Relaxed crystal structures

BiMnS2Br (C2/m), relaxed in r2SCAN:
{"group": "C2/m", "cell": {"a": 12.71, "b": 3.938, "c": 9.492, "beta": 91.72}, "sites": [["Bi", "4i", 0.287, 0, 0.1975], ["Mn", "2a", 0, 0, 0], ["Mn", "2c", 0, 0, 0.5], ["S", "4i", 0.0708, 0, 0.7552], ["S", "4i", 0.3629, 0, 0.9462], ["Br", "4i", 0.3652, 0, 0.5633]]}

BaMnBiSb (Imm2), relaxed in r2SCAN:
{"group": "Imm2", "cell": {"a": 24.49, "b": 4.579, "c": 4.595}, "sites": [["Ba", "4c", 0.1163, 0, 0], ["Mn", "4c", 0.2501, 0, 0.5005], ["Sb", "4c", 0.3146, 0, 0.0005], ["Bi", "2a", 0, 0, 0.5082], ["Bi", "2b", 0, 0.5, 0.9706]]}

Sr2Mn2BiAs3 (Pm), relaxed in r2SCAN:
{"group": "Pm", "cell": {"a": 4.242, "b": 4.21, "c": 11.234, "beta": 89.09}, "sites": [["As", "1a", 0.53, 0, 0], ["Bi", "1b", 0.9731, 0.5, -0.0059], ["Sr", "1a", 0.0178, 0, 0.2279], ["Sr", "1b", 0.4951, 0.5, 0.7631], ["As", "1b", 0.512, 0.5, 0.3648], ["As", "1a", 0.0009, 0, 0.6274], ["Mn", "1a", 0.5064, 0, 0.4964], ["Mn", "1b", 0.0065, 0.5, 0.4955]]}

Sr2Mn2BiAs3 (Cm), relaxed in r2SCAN:
{"group": "Cm", "cell": {"a": 22.871, "b": 4.203, "c": 8.489, "beta": 100.68}, "sites": [["Sr", "2a", 0.116, 0, 0.058], ["Sr", "2a", 0.1115, 0, 0.5415], ["Sr", "2a", 0.8797, 0, 0.9392], ["Sr", "2a", 0.8846, 0, 0.428], ["Mn", "2a", 0.2489, 0, 0.3697], ["Mn", "2a", 0.2477, 0, 0.8656], ["Mn", "2a", 0.7471, 0, 0.1166], ["Mn", "2a", 0.7481, 0, 0.6182], ["As", "2a", 0.313, 0, 0.1502], ["As", "2a", 0.3142, 0, 0.6505], ["As", "2a", 0.6819, 0, 0.8337], ["As", "2a", 0.6827, 0, 0.3358], ["As", "2a", -0.0019, 0, 0.2654], ["As", "2a", 0.498, 0, 0.4548], ["Bi", "2a", -0.002, 0, 0.74], ["Bi", "2a", 0.4978, 0, -0.0037]]}

Sr2Mn2BiAs3 (Pmmn), relaxed in r2SCAN:
{"group": "Pmmn", "origin": 1, "cell": {"a": 22.406, "b": 4.272, "c": 4.184}, "sites": [["Sr", "4f", 0.1157, 0, -0.2505], ["Mn", "4f", 0.2493, 0, 0.25], ["As", "4f", 0.3158, 0, -0.2499], ["As", "2a", 0, 0, 0.2459], ["Bi", "2b", 0, 0.5, 0.8067]]}
